Relaxed structures: Y4Co2Sn5

Biaxial strain was applied to Y4Co2Sn5 in the (010) plane. Positive strain is tensile. Indices refer to the conventional cell of the ordered crystal (C2/m). The atoms and the rest of the lattice relaxed, so that the only stress is the imposed one.

Y4Co2Sn5 (C2/m), relaxed in PBEsol:
{"group": "C2/m", "cell": {"a": 13.675, "b": 4.372, "c": 10.49, "beta": 127.94}, "sites": [["Co", "4i", 0.2284, 0, 0.1429], ["Sn", "2a", 0, 0, 0], ["Sn", "4i", 0.1266, 0.5, 0.5493], ["Sn", "4i", 0.1498, 0.5, 0.9731], ["Y", "4i", 0.0645, 0, 0.718], ["Y", "4i", 0.1716, 0.5, 0.2879]]}

Y4Co2Sn5 (C2/m), relaxed in HSE06:
{"group": "C2/m", "cell": {"a": 13.793, "b": 4.432, "c": 10.541, "beta": 128.23}, "sites": [["Co", "4i", 0.2274, 0, 0.139], ["Sn", "2a", 0, 0, 0], ["Sn", "4i", 0.1264, 0.5, 0.5503], ["Sn", "4i", 0.1488, 0.5, 0.9727], ["Y", "4i", 0.0672, 0, 0.72], ["Y", "4i", 0.1739, 0.5, 0.2883]]}

Y4Co2Sn5 (C2/m), -1% biaxial strain in the (010) plane, relaxed in r2SCAN:
{"group": "C2/m", "cell": {"a": 13.67, "b": 4.46, "c": 10.469, "beta": 127.9}, "sites": [["Co", "4i", 0.2274, 0, 0.141], ["Sn", "2a", 0, 0, 0], ["Sn", "4i", 0.1268, 0.5, 0.5497], ["Sn", "4i", 0.1493, 0.5, 0.9727], ["Y", "4i", 0.0651, 0, 0.719], ["Y", "4i", 0.1731, 0.5, 0.2887]]}

Y4Co2Sn5 (C2/m), -1% biaxial strain in the (010) plane, relaxed in PBEsol:
{"group": "C2/m", "cell": {"a": 13.538, "b": 4.408, "c": 10.385, "beta": 127.94}, "sites": [["Co", "4i", 0.2283, 0, 0.1414], ["Sn", "2a", 0, 0, 0], ["Sn", "4i", 0.1269, 0.5, 0.5497], ["Sn", "4i", 0.1487, 0.5, 0.9725], ["Y", "4i", 0.0636, 0, 0.7179], ["Y", "4i", 0.1721, 0.5, 0.2886]]}

Y4Co2Sn5 (C2/m), -1% biaxial strain in the (010) plane, relaxed in HSE06:
{"group": "C2/m", "cell": {"a": 13.655, "b": 4.467, "c": 10.434, "beta": 128.22}, "sites": [["Co", "4i", 0.2271, 0, 0.1377], ["Sn", "2a", 0, 0, 0], ["Sn", "4i", 0.1268, 0.5, 0.5508], ["Sn", "4i", 0.148, 0.5, 0.9723], ["Y", "4i", 0.0661, 0, 0.7198], ["Y", "4i", 0.1741, 0.5, 0.289]]}

Y4Co2Sn5 (C2/m), -0.5% biaxial strain in the (010) plane, relaxed in r2SCAN:
{"group": "C2/m", "cell": {"a": 13.739, "b": 4.442, "c": 10.522, "beta": 127.9}, "sites": [["Co", "4i", 0.2275, 0, 0.1417], ["Sn", "2a", 0, 0, 0], ["Sn", "4i", 0.1266, 0.5, 0.5495], ["Sn", "4i", 0.1498, 0.5, 0.973], ["Y", "4i", 0.0655, 0, 0.719], ["Y", "4i", 0.1729, 0.5, 0.2883]]}

Y4Co2Sn5 (C2/m), -0.5% biaxial strain in the (010) plane, relaxed in PBEsol:
{"group": "C2/m", "cell": {"a": 13.606, "b": 4.39, "c": 10.437, "beta": 127.94}, "sites": [["Co", "4i", 0.2283, 0, 0.1421], ["Sn", "2a", 0, 0, 0], ["Sn", "4i", 0.1268, 0.5, 0.5495], ["Sn", "4i", 0.1493, 0.5, 0.9728], ["Y", "4i", 0.064, 0, 0.718], ["Y", "4i", 0.1718, 0.5, 0.2883]]}

Y4Co2Sn5 (C2/m), -0.5% biaxial strain in the (010) plane, relaxed in HSE06:
{"group": "C2/m", "cell": {"a": 13.724, "b": 4.45, "c": 10.487, "beta": 128.22}, "sites": [["Co", "4i", 0.2273, 0, 0.1383], ["Sn", "2a", 0, 0, 0], ["Sn", "4i", 0.1266, 0.5, 0.5505], ["Sn", "4i", 0.1484, 0.5, 0.9725], ["Y", "4i", 0.0667, 0, 0.7199], ["Y", "4i", 0.174, 0.5, 0.2887]]}

Y4Co2Sn5 (C2/m), +0.5% biaxial strain in the (010) plane, relaxed in r2SCAN:
{"group": "C2/m", "cell": {"a": 13.877, "b": 4.407, "c": 10.628, "beta": 127.9}, "sites": [["Co", "4i", 0.2276, 0, 0.1431], ["Sn", "2a", 0, 0, 0], ["Sn", "4i", 0.1263, 0.5, 0.5491], ["Sn", "4i", 0.1507, 0.5, 0.9735], ["Y", "4i", 0.0666, 0, 0.719], ["Y", "4i", 0.1726, 0.5, 0.2876]]}

Y4Co2Sn5 (C2/m), +0.5% biaxial strain in the (010) plane, relaxed in PBEsol:
{"group": "C2/m", "cell": {"a": 13.743, "b": 4.354, "c": 10.542, "beta": 127.94}, "sites": [["Co", "4i", 0.2284, 0, 0.1436], ["Sn", "2a", 0, 0, 0], ["Sn", "4i", 0.1264, 0.5, 0.549], ["Sn", "4i", 0.1503, 0.5, 0.9734], ["Y", "4i", 0.065, 0, 0.718], ["Y", "4i", 0.1714, 0.5, 0.2876]]}

Y4Co2Sn5 (C2/m), +0.5% biaxial strain in the (010) plane, relaxed in HSE06:
{"group": "C2/m", "cell": {"a": 13.862, "b": 4.415, "c": 10.592, "beta": 128.22}, "sites": [["Co", "4i", 0.2276, 0, 0.1396], ["Sn", "2a", 0, 0, 0], ["Sn", "4i", 0.1262, 0.5, 0.5499], ["Sn", "4i", 0.1491, 0.5, 0.9729], ["Y", "4i", 0.0677, 0, 0.7201], ["Y", "4i", 0.1738, 0.5, 0.288]]}

Y4Co2Sn5 (C2/m), +1% biaxial strain in the (010) plane, relaxed in r2SCAN:
{"group": "C2/m", "cell": {"a": 13.947, "b": 4.39, "c": 10.68, "beta": 127.9}, "sites": [["Co", "4i", 0.2277, 0, 0.1438], ["Sn", "2a", 0, 0, 0], ["Sn", "4i", 0.1262, 0.5, 0.5488], ["Sn", "4i", 0.1511, 0.5, 0.9737], ["Y", "4i", 0.0671, 0, 0.719], ["Y", "4i", 0.1724, 0.5, 0.2872]]}

Y4Co2Sn5 (C2/m), +1% biaxial strain in the (010) plane, relaxed in PBEsol:
{"group": "C2/m", "cell": {"a": 13.812, "b": 4.336, "c": 10.595, "beta": 127.94}, "sites": [["Co", "4i", 0.2285, 0, 0.1445], ["Sn", "2a", 0, 0, 0], ["Sn", "4i", 0.1263, 0.5, 0.5488], ["Sn", "4i", 0.1508, 0.5, 0.9736], ["Y", "4i", 0.0655, 0, 0.718], ["Y", "4i", 0.1712, 0.5, 0.2872]]}

Y4Co2Sn5 (C2/m), +1% biaxial strain in the (010) plane, relaxed in HSE06:
{"group": "C2/m", "cell": {"a": 13.931, "b": 4.398, "c": 10.645, "beta": 128.22}, "sites": [["Co", "4i", 0.2278, 0, 0.1403], ["Sn", "2a", 0, 0, 0], ["Sn", "4i", 0.126, 0.5, 0.5496], ["Sn", "4i", 0.1494, 0.5, 0.9731], ["Y", "4i", 0.0683, 0, 0.7202], ["Y", "4i", 0.1738, 0.5, 0.2877]]}

Y4Co2Sn5 (C2/m), +1% biaxial strain in the (010) plane, other dimensions held, relaxed in r2SCAN:
{"group": "C2/m", "cell": {"a": 13.947, "b": 4.425, "c": 10.68, "beta": 127.9}, "sites": [["Co", "4i", 0.2273, 0, 0.1429], ["Sn", "2a", 0, 0, 0], ["Sn", "4i", 0.1264, 0.5, 0.5494], ["Sn", "4i", 0.1511, 0.5, 0.9736], ["Y", "4i", 0.0671, 0, 0.7192], ["Y", "4i", 0.1726, 0.5, 0.2871]]}

Y4Co2Sn5 (C2/m), +1% biaxial strain in the (010) plane, other dimensions held, relaxed in PBEsol:
{"group": "C2/m", "cell": {"a": 13.812, "b": 4.372, "c": 10.595, "beta": 127.94}, "sites": [["Co", "4i", 0.2281, 0, 0.1435], ["Sn", "2a", 0, 0, 0], ["Sn", "4i", 0.1265, 0.5, 0.5494], ["Sn", "4i", 0.1508, 0.5, 0.9735], ["Y", "4i", 0.0655, 0, 0.7182], ["Y", "4i", 0.1715, 0.5, 0.2871]]}

Y4Co2Sn5 (C2/m), +1% biaxial strain in the (010) plane, other dimensions held, relaxed in HSE06:
{"group": "C2/m", "cell": {"a": 13.931, "b": 4.433, "c": 10.645, "beta": 128.22}, "sites": [["Co", "4i", 0.2274, 0, 0.1394], ["Sn", "2a", 0, 0, 0], ["Sn", "4i", 0.1263, 0.5, 0.5502], ["Sn", "4i", 0.1494, 0.5, 0.973], ["Y", "4i", 0.0684, 0, 0.7204], ["Y", "4i", 0.1739, 0.5, 0.2875]]}
